Relaxed surfaces of CuGaHg2Te4 (P-42m)

Miller indices refer to the conventional cell with roughly a = 6.2 Å, c = 6.3 Å. A slab's termination, or an adsorbate's site, needn't be the most stable one. Unless it was free, the lattice is the bulk crystal's, which may come from another functional.

A (001) slab (2 Cu, 2 Ga, 4 Hg and 8 Te atoms), relaxed in r2SCAN+rVV10 with the first 8 atoms held:
16
Lattice="6.2094 0 0 0 6.2094 0 0 0 25.5467" pbc="T T F"
Hg 3.105 0 10.306
Hg 0 3.105 10.306
Te 4.695 1.514 12.064
Te 1.514 4.695 12.064
Cu 0 0 13.483
Ga 3.105 3.105 13.483
Te 1.514 1.514 14.901
Te 4.695 4.695 14.901
Ga 3.105 3.105 6.47
Cu 0 0 8.186
Te 1.688 1.688 8.517
Te 4.522 4.522 8.517
Hg 3.105 0 16.692
Hg 0 3.105 16.692
Te 5.225 0.984 18.377
Te 0.984 5.225 18.377

A (110) slab (3 Cu, 3 Ga, 6 Hg and 12 Te atoms), relaxed in r2SCAN+rVV10 with the first 8 atoms held:
24
Lattice="6.3525 0 0 0 8.7815 0 0 0 25.2905" pbc="T T F"
Te 1.418 4.391 11.521
Te 1.418 0 11.628
Hg 3.176 2.195 11.574
Hg 3.176 6.586 11.574
Cu 0 0 13.77
Te 4.934 2.142 13.77
Ga 0 4.391 13.77
Te 4.934 6.64 13.77
Te 1.299 4.391 6.97
Te 1.27 0 7.11
Hg 2.764 2.259 7.779
Hg 2.764 6.523 7.779
Cu 0.157 4.391 9.254
Ga 6.336 0 9.381
Te 4.979 2.286 9.393
Te 4.979 6.496 9.393
Te 1.543 0 15.822
Te 1.43 4.391 15.988
Hg 3.291 2.271 16.091
Hg 3.291 6.511 16.091
Ga 5.963 0 17.553
Cu 5.863 4.391 17.623
Te 4.871 2.193 18.42
Te 4.871 6.589 18.42

A (101) slab (3 Cu, 3 Ga, 6 Hg and 12 Te atoms), relaxed in r2SCAN+rVV10 with the first 8 atoms held:
24
Lattice="6.2094 0 0 0 8.8832 0 0 0 25.5985" pbc="T T F"
Te 4.695 2.275 11.57
Cu 0 0.202 11.662
Hg 0 4.644 11.662
Te 4.695 7.013 11.753
Te 1.514 0.158 13.736
Hg 3.105 2.474 13.882
Ga 3.105 6.915 13.882
Te 1.514 4.789 14.028
Te 4.794 6.605 6.885
Te 4.402 2.548 7.216
Hg 5.697 0.165 7.692
Cu 5.785 4.536 7.88
Hg 3.282 6.876 9.157
Ga 3.063 2.399 9.429
Te 1.578 4.575 9.38
Te 1.563 0.224 9.629
Te 4.732 6.773 16.019
Hg 0.06 0.249 16.124
Te 4.765 2.679 16.194
Cu 0.146 4.755 16.208
Ga 2.717 2.602 17.73
Hg 2.66 6.949 17.799
Te 1.326 4.62 18.512
Te 1.526 0.481 18.622

A (100) slab (6 Cu, 6 Ga, 12 Hg and 24 Te atoms), relaxed in r2SCAN+rVV10 with the first 28 atoms held:
48
Lattice="8.8832 0 0 0.2023 8.8809 0 0 0 32.8883" pbc="T T F"
Te 8.839 2.074 11.825
Te 4.587 2.366 11.825
Te 4.499 6.515 11.825
Te 0.247 6.806 11.825
Cu 0 0 13.339
Hg 4.442 0 13.339
Hg 0.101 4.44 13.339
Cu 4.543 4.44 13.339
Te 6.81 0.092 14.854
Te 6.616 4.349 14.854
Te 2.47 4.532 14.854
Te 2.275 8.789 14.854
Hg 2.271 2.22 16.444
Ga 6.713 2.22 16.444
Ga 2.373 6.661 16.444
Hg 6.814 6.661 16.444
Te 8.839 2.074 18.034
Te 4.587 2.366 18.034
Te 4.499 6.515 18.034
Te 0.247 6.806 18.034
Cu 0 0 19.549
Hg 4.442 0 19.549
Hg 0.101 4.44 19.549
Cu 4.543 4.44 19.549
Te 6.81 0.092 21.063
Te 6.616 4.349 21.063
Te 2.47 4.532 21.063
Te 2.275 8.789 21.063
Hg 4.442 0 5.313
Cu 0 0 8.483
Te 6.475 0.319 8.507
Te 2.61 8.562 8.507
Te 7.586 4.419 8.696
Te 1.5 4.462 8.696
Hg 2.271 1.948 10.189
Ga 6.794 2.269 10.233
Ga 2.292 6.612 10.233
Hg 6.815 6.933 10.189
Ga 6.655 2.19 22.636
Ga 2.431 6.691 22.636
Hg 2.448 2.19 22.713
Hg 6.638 6.691 22.713
Te 8.782 1.847 24.249
Te 0.303 7.034 24.249
Te 4.707 2.026 24.382
Cu 4.543 4.44 24.391
Te 4.378 6.855 24.382
Hg 0.101 4.44 24.462
